Relaxed structures from a DFT study of these cases:
- bis(ethylcyclopentadienyl)ruthenium adsorbed on a full inhibitor layer of butyltrihydroxysilane (bound by Si(nBu)(OH)3 + NH2* → SiC4H11O3* + NH3; 3.4 per nm²) on amorphous Si3N4 with 4.3 NH2 and 4.3 NH per nm²
- the reaction [C4H10O3Si]H* + Ru(EtCp)2 → [C4H10O3Si]Ru(EtCp)* + EtCpH (Ru(EtCp)2 = bis(ethylcyclopentadienyl)ruthenium) at a full inhibitor layer of butyltrihydroxysilane (bound by Si(nBu)(OH)3 + NH2* → SiC4H11O3* + NH3; 3.4 per nm²) on amorphous Si3N4 with 4.3 NH2 and 4.3 NH per nm²
- the reaction N-H* + Ru(EtCp)2 → N-Ru(EtCp)* + EtCpH (Ru(EtCp)2 = bis(ethylcyclopentadienyl)ruthenium) at a full inhibitor layer of butyltrihydroxysilane (bound by Si(nBu)(OH)3 + NH2* → SiC4H11O3* + NH3; 3.4 per nm²) on amorphous Si3N4 with 4.3 NH2 and 4.3 NH per nm²
- bis(ethylcyclopentadienyl)ruthenium adsorbed on a full inhibitor layer of butyltrihydroxysilane (bound by Si(nBu)(OH)3 + NH2* → SiC4H11O3* + NH3; 3.4 per nm²), less one molecule per cell, on amorphous Si3N4 with 4.3 NH2 and 4.3 NH per nm²
- the reaction [C4H10O3Si]H* + Ru(EtCp)2 → [C4H10O3Si]Ru(EtCp)* + EtCpH (Ru(EtCp)2 = bis(ethylcyclopentadienyl)ruthenium) at a full inhibitor layer of butyltrihydroxysilane (bound by Si(nBu)(OH)3 + NH2* → SiC4H11O3* + NH3; 3.4 per nm²), less one molecule per cell, on amorphous Si3N4 with 4.3 NH2 and 4.3 NH per nm²
- the reaction N-H* + Ru(EtCp)2 → N-Ru(EtCp)* + EtCpH (Ru(EtCp)2 = bis(ethylcyclopentadienyl)ruthenium) at a full inhibitor layer of butyltrihydroxysilane (bound by Si(nBu)(OH)3 + NH2* → SiC4H11O3* + NH3; 3.4 per nm²), less one molecule per cell, on amorphous Si3N4 with 4.3 NH2 and 4.3 NH per nm²

They can include metastable forms and reference structures, such as a clean host or a free molecule. Learned potentials proposed many of the starting structures, and made any amorphous part.

A slab (C16H64N42O12Si35), relaxed in r2SCAN+rVV10 with the first 39 atoms held:
169
Lattice="10.7284 0 0 0.5929 10.8538 0 0 0 27.5" pbc="T T F"
H 2.188 4.547 6
H 5.754 2.33 6.18
H 10.494 4.261 6.169
H 3.997 7.335 6.398
H 6.981 8.052 6.417
H 3.483 2.948 6.589
H 6.258 10.457 6.727
H 5.228 4.859 6.786
Si 1.007 4.577 6.898
H 1.956 8.568 7.009
H 10.335 1.802 7.178
N 3.734 6.919 7.282
Si 5.192 1.868 7.478
N 3.711 2.662 7.536
N 8.811 6.255 7.483
H 2.967 10.382 7.474
N 5.474 0.144 7.553
H 8.732 0.884 7.605
H 11.187 8.916 7.608
N 0.959 6.191 7.706
Si 7.428 7.49 7.714
N 8.138 0.096 7.828
Si 4.791 5.75 7.882
Si 2.231 7.385 7.867
N 10.335 8.554 8.019
N 1.193 3.546 8.275
Si 10.277 6.88 8.401
N 3.258 10.443 8.433
Si 10.619 2.415 8.501
N 6.178 6.616 8.522
Si 6.697 0.455 8.707
N 6.376 2.136 8.839
Si 2.889 3.427 8.774
Si 9.291 9.658 8.783
Si 8.696 4.95 8.914
N 7.897 8.588 8.904
N 9.094 3.269 8.985
N 3.942 4.813 9.137
N 2.371 7.853 9.543
Si 2.262 0.795 9.613
N 0.546 1.145 9.555
Si 3.483 9.256 9.628
Si 7.49 3.033 9.841
N 9.783 5.98 9.786
N 7.275 4.749 9.895
N 3.084 2.263 10
N 4.98 8.631 9.988
Si 6.629 8.936 10.019
Si 6.417 6.203 10.222
N 7.104 10.54 10.337
N 9.651 10.537 10.294
Si 3.931 5.07 10.83
N 3.404 10.55 10.806
Si 10.522 0.287 10.888
Si 1.999 7.055 11.1
N 5.005 6.268 11.233
N 6.94 7.644 11.163
N 2.318 5.331 11.304
Si 10.03 5.754 11.446
N 7.752 2.459 11.46
Si 8.438 10.327 11.489
Si 3.64 2.446 11.633
N 4.652 3.776 11.641
Si 4.797 7.941 11.63
N 0.972 9.7 11.602
N 0.408 7.048 11.722
N 10.507 4.107 11.76
N 3.075 7.99 12.145
N 4.718 1.25 12.229
N 10.453 1.37 12.254
Si 9.403 2.795 12.284
N 8.999 8.846 12.287
Si 4.343 10.703 12.259
Si 1.409 4.242 12.358
Si 10.662 8.558 12.367
Si 6.443 1.731 12.521
H 5.013 4.065 12.544
N 8.725 6.046 12.513
N 2.2 2.701 12.575
Si 7.94 7.53 12.555
N 5.196 9.283 12.672
Si 2.16 9.368 12.812
N 7.309 0.308 12.866
H 6.095 9.426 13.103
Si 1.23 1.414 13.227
H 8.563 5.323 13.217
N 2.315 0 13.315
O 6.261 2.675 13.835
O 1.254 4.889 13.842
N 0.887 8.752 13.85
H 8.065 10.753 13.781
N 9.013 3.329 13.864
H 3.25 6.82 13.869
O 7.135 7.708 13.954
H 8.389 2.786 14.443
H 9.834 3.589 14.399
H 1.05 7.962 14.462
H 3.93 1.436 14.645
O 0.772 1.771 14.74
O 3.338 6.295 14.683
H 11.067 9.884 14.969
Si 2.066 5.381 15.173
O 4.224 1.942 15.414
Si 5.801 2.484 15.406
Si 7.369 8.255 15.484
O 8.103 9.735 15.466
H 10.814 6.763 15.621
H 9.068 9.912 15.591
O 10.669 10.516 15.642
H 3.123 3.408 15.696
H 5.234 4.805 15.731
H 5.14 9.201 15.71
H 6.903 0.507 15.931
Si 0.293 0.933 16.078
O 6.803 1.452 16.148
O 2.614 4.148 16.067
H 6.881 4.495 16.234
C 0.845 6.276 16.246
O 8.336 7.132 16.173
C 5.861 4.094 16.282
H 5.189 7.557 16.288
C 5.743 8.502 16.306
H 2.469 0.83 16.596
H 9.397 2.667 16.632
O 1.656 0.345 16.773
H 11.011 5.494 16.774
H 2.022 8.032 16.764
H 8.829 7.354 16.967
C 10.047 2.009 17.222
C 1.416 7.267 17.265
H 10.45 8.569 17.417
H 0.93 3.402 17.636
C 5.387 4.005 17.742
H 4.374 5.881 17.693
C 5.887 9.025 17.741
H 6.366 10.012 17.728
H 9.355 1.369 17.783
H 4.47 3.408 17.807
H 2.102 6.742 17.94
H 3.866 9.736 17.888
C 11.063 7.957 18.091
C 0.17 2.84 18.189
H 6.14 3.482 18.341
C 5.099 5.375 18.341
H 6.012 5.983 18.313
H 6.56 8.372 18.314
H 9.504 4.469 18.362
H 10.411 7.19 18.534
H 4.106 8.13 18.532
C 4.557 9.126 18.478
H 1.527 9.631 18.762
H 0.724 2.167 18.853
C 10.073 3.808 19.03
C 0.898 8.848 19.189
H 0.959 5.205 19.408
H 9.327 3.247 19.603
H 3.633 4.709 19.785
C 4.553 5.299 19.759
H 10.833 9.325 19.767
H 5.119 10.719 19.837
H 1.512 8.264 19.882
C 4.703 9.709 19.876
C 10.939 4.638 19.969
H 4.326 6.29 20.159
H 5.27 4.824 20.434
H 3.741 9.765 20.388
H 5.373 9.1 20.489
H 10.348 5.347 20.552
H 0.749 3.997 20.671

A slab (C16H64N42O12Si35), relaxed in r2SCAN+rVV10 with the first 39 atoms held:
169
Lattice="10.7284 0 0 0.5929 10.8538 0 0 0 27.5" pbc="T T F"
H 2.188 4.547 6
H 5.754 2.33 6.18
H 10.494 4.261 6.169
H 3.997 7.335 6.398
H 6.981 8.052 6.417
H 3.483 2.948 6.589
H 6.258 10.457 6.727
H 5.228 4.859 6.786
Si 1.007 4.577 6.898
H 1.956 8.568 7.009
H 10.335 1.802 7.178
N 3.734 6.919 7.282
Si 5.192 1.868 7.478
N 3.711 2.662 7.536
N 8.811 6.255 7.483
H 2.967 10.382 7.474
N 5.474 0.144 7.553
H 8.732 0.884 7.605
H 11.187 8.916 7.608
N 0.959 6.191 7.706
Si 7.428 7.49 7.714
N 8.138 0.096 7.828
Si 4.791 5.75 7.882
Si 2.231 7.385 7.867
N 10.335 8.554 8.019
N 1.193 3.546 8.275
Si 10.277 6.88 8.401
N 3.258 10.443 8.433
Si 10.619 2.415 8.501
N 6.178 6.616 8.522
Si 6.697 0.455 8.707
N 6.376 2.136 8.839
Si 2.889 3.427 8.774
Si 9.291 9.658 8.783
Si 8.696 4.95 8.914
N 7.897 8.588 8.904
N 9.094 3.269 8.985
N 3.942 4.813 9.137
N 2.371 7.853 9.543
Si 2.262 0.794 9.613
N 0.546 1.143 9.553
Si 3.485 9.256 9.629
Si 7.491 3.033 9.837
N 9.783 5.981 9.788
N 7.276 4.749 9.897
N 3.085 2.261 9.996
N 4.981 8.629 9.992
Si 6.631 8.934 10.022
Si 6.416 6.204 10.223
N 7.104 10.539 10.337
N 9.65 10.535 10.295
Si 3.929 5.072 10.828
N 3.407 10.55 10.807
Si 10.523 0.282 10.886
Si 1.996 7.059 11.103
N 5.004 6.268 11.237
N 6.943 7.641 11.167
N 2.314 5.332 11.3
Si 10.031 5.754 11.448
N 7.759 2.454 11.451
Si 8.438 10.333 11.492
Si 3.643 2.442 11.628
N 4.649 3.775 11.631
Si 4.792 7.941 11.634
N 0.973 9.695 11.597
N 0.406 7.049 11.729
N 10.503 4.104 11.755
N 4.721 1.25 12.228
N 3.072 7.991 12.152
N 10.457 1.365 12.251
Si 9.405 2.786 12.278
Si 1.409 4.233 12.346
N 8.993 8.849 12.294
Si 4.344 10.704 12.263
Si 10.658 8.562 12.372
Si 6.444 1.737 12.513
H 5.03 4.054 12.529
N 8.732 6.049 12.525
N 2.201 2.695 12.565
Si 7.937 7.532 12.565
N 5.198 9.283 12.676
Si 2.155 9.373 12.816
N 7.319 0.324 12.87
H 6.102 9.431 13.097
Si 1.234 1.41 13.225
H 8.539 5.306 13.198
N 2.317 0 13.312
O 6.257 2.724 13.792
O 1.262 4.873 13.829
H 8.023 10.737 13.78
N 9.021 3.312 13.868
N 0.874 8.777 13.855
H 3.147 6.848 13.977
O 7.145 7.687 13.973
H 9.859 3.571 14.377
H 8.449 2.725 14.461
H 1.054 8.014 14.496
H 3.918 1.615 14.714
O 0.78 1.769 14.737
O 3.14 6.432 14.855
H 10.962 9.951 14.969
Si 1.924 5.395 15.223
H 10.613 6.647 15.346
O 4.244 2.155 15.445
Si 5.836 2.635 15.381
O 7.983 9.764 15.431
Si 7.277 8.269 15.512
H 4.879 8.794 15.56
H 8.932 9.947 15.625
O 10.558 10.594 15.618
H 6.935 4.741 15.662
H 3.076 3.507 15.825
H 5.207 4.937 15.843
H 6.85 0.635 15.939
Si 0.247 0.957 16.069
O 6.822 1.587 16.132
C 6.051 4.3 16.14
C 0.506 6.192 16.133
O 2.467 4.191 16.154
H 9.049 7.004 16.23
C 5.621 8.448 16.288
O 8.143 7.247 16.437
H 10.64 5.355 16.527
H 5.289 7.445 16.581
H 9.753 2.995 16.657
O 1.547 0.241 16.762
H 2.366 0.746 16.784
H 1.274 8.092 16.865
C 10.088 2.112 17.215
H 5.732 10.42 17.169
C 0.814 7.18 17.265
C 5.649 9.381 17.509
H 9.167 1.624 17.552
C 6.224 4.319 17.665
H 10.609 7.5 17.743
H 3.519 9.305 17.769
H 7.119 3.747 17.934
H 2.753 6.527 17.935
H 6.411 5.349 17.989
H 4.862 2.715 18.118
H 1.12 3.031 18.091
H 4.122 4.301 18.125
H 6.544 9.195 18.115
C 1.731 6.582 18.329
C 0.193 2.552 18.427
C 5.025 3.758 18.42
C 4.416 9.241 18.392
H 1.43 5.547 18.523
H 9.93 4.427 18.802
H 4.414 8.241 18.839
H 0.497 1.667 18.996
H 3.728 0.452 19.052
C 10.171 3.507 19.349
H 1.925 8.432 19.439
C 4.361 10.301 19.484
H 9.207 3.061 19.621
C 1.703 7.379 19.624
C 5.203 3.821 19.93
H 0.715 7.325 20.087
H 3.483 10.181 20.121
H 5.247 10.256 20.123
H 6.088 3.262 20.245
H 5.329 4.854 20.265
H 2.431 7.004 20.346
H 1.2 4.276 20.367
H 4.341 3.403 20.454
C 0.229 3.839 20.61
H 0.416 2.937 21.198
H 10.423 4.547 21.245

A slab (C30H82N42O12RuSi35), relaxed in r2SCAN+rVV10 with the first 39 atoms held:
202
Lattice="10.7284 0 0 0.5929 10.8538 0 0 0 32.5" pbc="T T F"
H 2.188 4.547 6
H 5.754 2.33 6.18
H 10.494 4.261 6.169
H 3.997 7.335 6.398
H 6.981 8.052 6.418
H 3.483 2.948 6.589
H 6.258 10.457 6.727
H 5.228 4.859 6.786
Si 1.007 4.577 6.898
H 1.956 8.568 7.009
H 10.335 1.802 7.179
N 3.734 6.919 7.282
Si 5.192 1.868 7.478
N 3.711 2.662 7.536
N 8.811 6.255 7.483
H 2.967 10.382 7.474
N 5.474 0.144 7.553
H 8.732 0.884 7.606
H 11.187 8.916 7.608
N 0.959 6.191 7.706
Si 7.428 7.49 7.714
N 8.138 0.096 7.828
Si 4.791 5.75 7.882
Si 2.231 7.385 7.867
N 10.335 8.554 8.019
N 1.193 3.546 8.275
Si 10.277 6.88 8.401
N 3.258 10.443 8.433
Si 10.619 2.415 8.501
N 6.178 6.616 8.522
Si 6.697 0.455 8.707
N 6.376 2.136 8.839
Si 2.889 3.427 8.774
Si 9.291 9.658 8.783
Si 8.696 4.95 8.914
N 7.897 8.588 8.904
N 9.094 3.269 8.985
N 3.942 4.813 9.137
N 2.371 7.853 9.543
N 0.547 1.141 9.548
Si 2.262 0.793 9.608
Si 3.49 9.251 9.624
Si 7.482 3.038 9.843
N 9.781 5.984 9.782
N 7.276 4.754 9.894
N 3.084 2.26 9.995
N 4.989 8.631 9.989
Si 6.638 8.936 10.032
Si 6.423 6.211 10.234
N 7.106 10.543 10.335
N 9.649 10.535 10.293
Si 3.932 5.075 10.825
N 3.404 10.546 10.799
Si 10.518 0.286 10.879
Si 2.004 7.067 11.105
N 5.005 6.268 11.235
N 6.923 7.662 11.221
N 2.319 5.34 11.296
Si 10.026 5.764 11.439
N 7.731 2.48 11.473
Si 8.438 10.33 11.491
Si 3.64 2.453 11.623
N 4.656 3.78 11.635
Si 4.819 7.944 11.635
N 0.972 9.709 11.611
N 10.496 4.109 11.737
N 0.408 7.058 11.713
N 3.089 8 12.149
N 4.713 1.253 12.214
N 10.441 1.384 12.229
Si 4.341 10.703 12.241
Si 9.388 2.808 12.276
Si 1.394 4.257 12.333
N 8.999 8.852 12.294
Si 10.662 8.563 12.374
Si 6.431 1.736 12.534
H 5.014 4.068 12.539
N 8.72 6.04 12.497
N 2.198 2.726 12.554
Si 7.955 7.533 12.63
N 5.207 9.296 12.679
Si 2.164 9.37 12.814
N 7.304 0.318 12.861
H 6.129 9.478 13.051
Si 1.22 1.437 13.181
H 8.597 5.324 13.216
N 2.309 0.021 13.301
O 1.204 4.948 13.793
H 8.036 10.73 13.77
O 6.211 2.642 13.89
N 8.98 3.336 13.855
N 0.896 8.743 13.855
H 3.159 6.777 14.109
O 7.317 7.636 14.115
H 8.256 2.871 14.38
H 9.786 3.508 14.443
H 3.849 1.183 14.468
H 1.072 7.949 14.46
O 0.743 1.857 14.668
O 3.061 6.392 14.993
H 11.154 9.895 14.968
H 5.158 9.074 15.095
O 4.067 1.733 15.233
Si 1.862 5.294 15.24
O 8.109 9.834 15.34
Si 5.618 2.309 15.4
H 2.865 3.244 15.419
H 9.066 9.964 15.504
Si 7.408 8.331 15.648
O 10.791 10.558 15.634
H 6.876 0.384 15.802
O 2.438 3.945 15.932
H 10.637 6.666 15.905
H 5.163 7.589 15.949
Si 0.412 0.992 16.021
C 5.595 8.6 15.98
O 6.602 1.271 16.143
H 4.766 4.474 16.158
H 2.641 0.899 16.257
C 0.562 5.934 16.394
C 5.52 3.768 16.516
H 6.484 4.286 16.455
O 1.841 0.477 16.604
H 10.628 5.081 16.597
O 8.273 7.563 16.744
H 3.024 8.997 16.897
H 5.079 10.401 17.047
H 10.351 3.035 17.15
H 9.155 1.749 17.23
C 5.115 9.323 17.238
C 10.229 1.958 17.308
H 9.836 9.893 17.37
H 1.552 7.475 17.535
H 5.845 6.404 17.594
H 3.172 2.8 17.744
H 8.274 5.438 17.67
C 1.059 6.516 17.726
C 3.748 8.845 17.701
H 4.279 1.448 17.91
H 2.926 5.449 17.893
H 3.799 7.763 17.87
H 6.841 0.107 18.015
C 5.243 3.375 17.986
H 5.825 9.192 18.058
C 4.059 2.457 18.276
H 10.915 6.741 18.348
C 9.357 9.862 18.335
H 6.14 2.89 18.389
C 2.023 5.609 18.492
C 6.49 6.369 18.459
H 5.104 4.292 18.57
H 1.576 4.612 18.603
C 7.679 5.451 18.586
H 0.228 0.498 18.75
C 10.758 1.574 18.7
C 8.074 10.378 18.659
H 1.007 2.045 18.849
H 7.373 4.42 18.815
H 3.278 10.64 18.796
Ru 8.128 8.137 18.927
C 3.276 9.562 18.957
H 2.257 9.28 19.23
H 10.894 8.75 19.522
C 9.925 9.222 19.471
C 6.257 7.051 19.638
H 8.861 1.458 19.689
H 10.219 5.032 19.73
C 8.383 6.125 19.738
C 9.83 1.944 19.843
C 3.775 2.404 19.772
H 9.64 3.018 19.812
H 2.847 7.157 19.769
H 3.918 9.343 19.817
C 2.423 6.156 19.857
H 5.388 7.649 19.871
H 3.043 1.634 20.023
C 7.796 9.993 20.009
H 3.383 3.361 20.125
H 5.806 10.71 20.175
H 4.686 2.197 20.339
H 3.174 5.524 20.336
C 9.611 5.611 20.429
H 1.568 6.22 20.532
C 7.415 6.875 20.468
C 8.959 9.303 20.513
H 10.233 6.456 20.736
C 6.623 10.406 20.834
H 10.616 0.467 21.212
C 10.403 1.54 21.195
H 6.781 1.558 21.211
H 0.614 2.064 21.396
H 8.57 3.981 21.435
H 6.259 9.559 21.425
H 7.492 7.197 21.496
H 9.081 8.927 21.518
C 9.275 4.78 21.671
C 6.408 0.699 21.776
H 9.716 1.757 22.015
H 10.171 4.323 22.096
H 5.547 1.024 22.361
H 8.818 5.405 22.44
H 7.197 0.391 22.465

A slab (C23H72N42O12RuSi35), relaxed in r2SCAN+rVV10 with the first 39 atoms held:
185
Lattice="10.7284 0 0 0.5929 10.8538 0 0 0 32.5" pbc="T T F"
H 2.188 4.547 6
H 5.754 2.33 6.18
H 10.494 4.261 6.169
H 3.997 7.335 6.398
H 6.981 8.052 6.418
H 3.483 2.948 6.589
H 6.258 10.457 6.727
H 5.228 4.859 6.786
Si 1.007 4.577 6.898
H 1.956 8.568 7.009
H 10.335 1.802 7.179
N 3.734 6.919 7.282
Si 5.192 1.868 7.478
N 3.711 2.662 7.536
N 8.811 6.255 7.483
H 2.967 10.382 7.474
N 5.474 0.144 7.553
H 8.732 0.884 7.606
H 11.187 8.916 7.608
N 0.959 6.191 7.706
Si 7.428 7.49 7.714
N 8.138 0.096 7.828
Si 4.791 5.75 7.882
Si 2.231 7.385 7.867
N 10.335 8.554 8.019
N 1.193 3.546 8.275
Si 10.277 6.88 8.401
N 3.258 10.443 8.433
Si 10.619 2.415 8.501
N 6.178 6.616 8.522
Si 6.697 0.455 8.707
N 6.376 2.136 8.839
Si 2.889 3.427 8.774
Si 9.291 9.658 8.783
Si 8.696 4.95 8.914
N 7.897 8.588 8.904
N 9.094 3.269 8.985
N 3.942 4.813 9.137
N 2.371 7.853 9.543
Si 2.261 0.795 9.61
N 0.546 1.14 9.551
Si 3.485 9.255 9.628
Si 7.491 3.034 9.835
N 9.782 5.984 9.786
N 7.275 4.75 9.895
N 3.085 2.261 9.996
N 4.982 8.63 9.989
Si 6.632 8.934 10.024
Si 6.418 6.206 10.227
N 7.106 10.54 10.336
N 9.655 10.529 10.294
Si 3.928 5.074 10.827
N 3.404 10.552 10.804
Si 10.526 0.278 10.886
Si 1.997 7.064 11.109
N 5.004 6.268 11.237
N 6.936 7.648 11.182
N 2.316 5.335 11.307
N 7.756 2.456 11.449
Si 10.028 5.757 11.445
Si 8.442 10.327 11.489
Si 3.64 2.446 11.627
N 4.652 3.775 11.629
Si 4.799 7.942 11.634
N 0.972 9.695 11.612
N 10.498 4.103 11.74
N 0.405 7.051 11.734
N 4.716 1.251 12.229
N 10.455 1.368 12.244
N 3.077 7.995 12.158
Si 9.403 2.79 12.272
Si 1.398 4.238 12.343
N 8.994 8.848 12.297
Si 4.339 10.703 12.257
Si 10.658 8.561 12.389
Si 6.445 1.73 12.503
H 5.034 4.058 12.525
N 8.721 6.041 12.511
N 2.2 2.704 12.566
Si 7.942 7.53 12.584
N 5.207 9.29 12.669
Si 2.153 9.367 12.831
N 7.32 0.321 12.86
H 6.131 9.47 13.031
Si 1.232 1.411 13.212
H 8.566 5.316 13.214
N 2.318 0.001 13.315
O 6.266 2.697 13.801
O 1.209 4.884 13.82
H 8.004 10.733 13.773
N 9.019 3.313 13.863
N 0.875 8.771 13.873
O 7.194 7.673 14.013
H 3.065 6.808 14.057
H 8.43 2.736 14.447
H 9.852 3.565 14.383
H 1.049 7.993 14.5
H 3.962 1.545 14.636
O 0.777 1.78 14.717
O 3.002 6.434 14.95
H 11.048 9.953 15.12
H 4.838 9.076 15.208
Si 1.836 5.319 15.259
O 4.233 2.071 15.401
Si 5.804 2.632 15.375
O 7.868 9.869 15.4
H 6.766 4.813 15.517
Si 7.16 8.353 15.523
H 3.042 3.401 15.666
H 5.032 4.889 15.715
H 8.804 9.939 15.671
H 10.652 6.784 15.752
H 4.992 7.449 15.778
O 10.705 10.593 15.799
C 5.369 8.466 15.947
H 6.818 0.675 15.953
C 5.926 4.346 16.047
Si 0.352 1.028 16.114
O 2.45 4.059 16.068
O 6.779 1.622 16.197
H 10.4 5.156 16.247
C 0.421 5.959 16.276
H 2.53 0.989 16.636
O 8.004 7.514 16.61
O 1.726 0.493 16.828
H 10.438 3.226 16.86
H 9.077 2.131 16.954
H 2.885 8.861 17.052
C 10.147 2.219 17.178
C 5.007 8.908 17.361
H 5.085 9.999 17.437
C 6.111 4.526 17.558
C 0.656 6.361 17.736
H 3.552 7.384 17.733
H 7.122 4.213 17.841
H 6.051 5.597 17.789
H 1.155 7.334 17.774
C 3.607 8.478 17.78
H 8.277 0.151 17.87
H 4.09 3.927 17.999
H 5.732 8.505 18.084
H 2.491 5.365 18.249
H 10.4 6.516 18.211
H 5.291 2.693 18.336
Ru 8.56 8.231 18.344
H 11.082 9.497 18.289
C 5.094 3.771 18.408
H 1.088 4.348 18.352
C 1.446 5.357 18.569
C 8.993 10.244 18.628
C 10.38 2.096 18.688
H 5.773 0.155 18.864
H 0.686 2.372 18.924
C 10.167 9.454 18.863
H 10.278 1.059 19.015
H 8.39 2.676 19.224
H 9.527 4.007 19.196
C 3.244 8.967 19.175
H 3.29 10.058 19.225
C 9.416 2.957 19.495
H 2.234 8.67 19.461
C 7.992 9.864 19.589
C 6.683 10.542 19.799
C 5.132 4.208 19.865
H 3.928 8.561 19.926
H 4.877 5.268 19.955
C 9.895 8.595 19.977
C 1.375 5.613 20.067
H 5.918 9.809 20.066
H 6.13 4.071 20.293
H 1.786 6.593 20.325
H 0.343 5.571 20.427
H 10.56 7.841 20.367
C 8.565 8.836 20.408
H 4.426 3.644 20.478
H 6.932 1.513 20.63
H 1.947 4.866 20.62
C 6.195 0.752 20.895
H 5.234 1.249 21.037
C 9.613 2.811 20.997
H 8.049 8.306 21.196
H 9.472 1.772 21.306
H 10.623 3.108 21.289
H 8.908 3.426 21.561
H 6.498 0.309 21.845

A slab (C26H73N43O9RuSi34), relaxed in r2SCAN+rVV10 with the first 39 atoms held:
186
Lattice="10.7284 0 0 0.5929 10.8538 0 0 0 32.5" pbc="T T F"
H 2.188 4.547 6
H 5.754 2.33 6.18
H 10.494 4.261 6.169
H 3.997 7.335 6.398
H 6.981 8.052 6.418
H 3.483 2.948 6.589
H 6.258 10.457 6.727
H 5.228 4.859 6.786
Si 1.007 4.577 6.898
H 1.956 8.568 7.009
H 10.335 1.802 7.179
N 3.734 6.919 7.282
Si 5.192 1.868 7.478
N 3.711 2.662 7.536
N 8.811 6.255 7.483
H 2.967 10.382 7.474
N 5.474 0.144 7.553
H 8.732 0.884 7.606
H 11.187 8.916 7.608
N 0.959 6.191 7.706
Si 7.428 7.49 7.714
N 8.138 0.096 7.828
Si 4.791 5.75 7.882
Si 2.231 7.385 7.867
N 10.335 8.554 8.019
N 1.193 3.546 8.275
Si 10.277 6.88 8.401
N 3.258 10.443 8.433
Si 10.619 2.415 8.501
N 6.178 6.616 8.522
Si 6.697 0.455 8.707
N 6.376 2.136 8.839
Si 2.889 3.427 8.774
Si 9.291 9.658 8.783
Si 8.696 4.95 8.914
N 7.897 8.588 8.904
N 9.094 3.269 8.985
N 3.942 4.813 9.137
N 2.371 7.853 9.543
Si 2.265 0.795 9.617
N 0.547 1.141 9.557
Si 3.484 9.26 9.63
Si 7.498 3.029 9.84
N 9.785 5.973 9.788
N 7.275 4.743 9.892
N 3.085 2.257 9.994
N 4.98 8.64 10.008
Si 6.64 8.928 10.036
Si 6.42 6.197 10.219
N 7.102 10.538 10.337
N 9.648 10.538 10.302
Si 3.924 5.076 10.824
N 3.414 10.554 10.82
Si 10.527 0.271 10.885
Si 1.971 7.046 11.09
N 6.981 7.61 11.132
N 5.003 6.271 11.231
N 2.298 5.325 11.279
N 7.793 2.462 11.455
Si 10.012 5.75 11.451
Si 8.427 10.357 11.503
Si 3.656 2.445 11.623
N 4.636 3.782 11.603
Si 4.755 7.93 11.617
N 0.97 9.679 11.593
N 0.386 7.046 11.725
N 10.489 4.102 11.779
N 3.052 7.957 12.152
N 4.732 1.266 12.255
N 10.49 1.346 12.265
Si 9.423 2.756 12.272
Si 1.407 4.231 12.333
N 8.975 8.861 12.301
Si 4.378 10.706 12.269
Si 10.637 8.559 12.371
H 5.116 3.995 12.477
N 8.716 6.051 12.528
Si 6.458 1.772 12.557
N 2.202 2.694 12.554
Si 7.916 7.54 12.557
N 5.25 9.277 12.612
Si 2.151 9.347 12.8
N 7.378 0.381 12.886
Si 1.268 1.401 13.222
H 8.569 5.368 13.263
N 2.926 10.813 13.333
H 5.667 9.145 13.522
N 6.214 2.917 13.791
O 1.274 4.899 13.818
H 3.232 6.852 13.836
H 7.965 10.71 13.763
N 9.074 3.171 13.922
N 0.867 8.754 13.852
O 7.11 7.669 13.97
H 7.005 3.421 14.163
H 9.903 3.556 14.365
H 8.76 2.393 14.495
H 5.464 2.823 14.462
H 1.019 7.966 14.473
O 3.272 6.454 14.725
O 0.898 1.764 14.779
H 10.999 9.899 14.95
Si 2.211 5.272 15.103
O 8.12 9.741 15.291
H 2.636 3.124 15.399
O 3.105 3.959 15.522
Si 7.472 8.255 15.477
H 9.027 9.963 15.574
H 3.069 10.585 15.562
O 10.707 10.577 15.638
H 5.483 4.891 15.658
H 5.884 1.029 15.776
H 8.146 4.365 15.8
H 10.946 6.363 15.958
H 5.324 9.243 15.987
Si 0.592 0.746 16.058
O 8.638 7.359 16.184
H 5.261 7.513 16.245
C 1.054 5.837 16.438
C 5.886 8.396 16.412
O 2.585 10.809 16.37
C 6.091 4.876 16.55
C 7.494 4.599 16.629
H 8.37 6.526 16.596
C 5.981 1.189 16.838
H 0.6 4.95 16.905
H 2.118 7.619 17.042
H 8.163 0.829 17.17
H 10.07 2.446 17.293
H 3.895 1.649 17.493
C 1.662 6.741 17.514
C 7.197 1.084 17.579
C 0.099 1.697 17.562
H 1.83 3.015 17.637
C 4.933 1.506 17.749
Ru 6.429 3.107 17.786
C 5.622 5.135 17.872
C 6.092 8.643 17.912
C 7.882 4.702 18.009
H 2.482 6.219 18.023
H 10.554 7.716 18.036
H 4.601 5.365 18.135
H 6.695 9.544 18.061
H 10.317 0.996 18.234
H 4.189 9.591 18.213
C 1.268 2.351 18.306
H 6.665 7.812 18.342
H 8.879 4.561 18.402
H 4.191 7.872 18.539
H 1.973 1.572 18.617
C 0.645 7.204 18.551
C 4.779 8.788 18.67
C 6.724 5.037 18.783
C 6.91 1.334 18.96
H 10.929 6.325 19.035
C 5.504 1.591 19.056
H 1.687 9.009 19.141
H 10.842 3.912 19.229
C 0.838 3.147 19.532
H 2.558 4.462 19.549
H 9.329 10.181 19.496
C 1.259 8.115 19.604
H 8.776 1.817 19.857
H 4.971 1.812 19.969
C 7.881 1.234 20.092
H 2.066 7.607 20.14
H 0.309 2.484 20.226
C 2.016 3.805 20.234
C 4.981 9.07 20.152
C 6.726 5.329 20.25
H 0.52 8.436 20.34
H 5.525 10.006 20.294
H 7.103 6.351 20.396
C 8.871 10.637 20.377
H 4.644 5.9 20.484
H 2.724 3.053 20.591
H 5.56 8.274 20.63
H 7.999 10.035 20.64
H 7.45 4.67 20.739
H 4.03 9.152 20.681
H 4.965 4.19 20.772
C 5.362 5.196 20.912
H 7.44 1.687 20.985
H 1.701 4.402 21.092
H 9.588 10.58 21.199
H 5.425 5.4 21.982
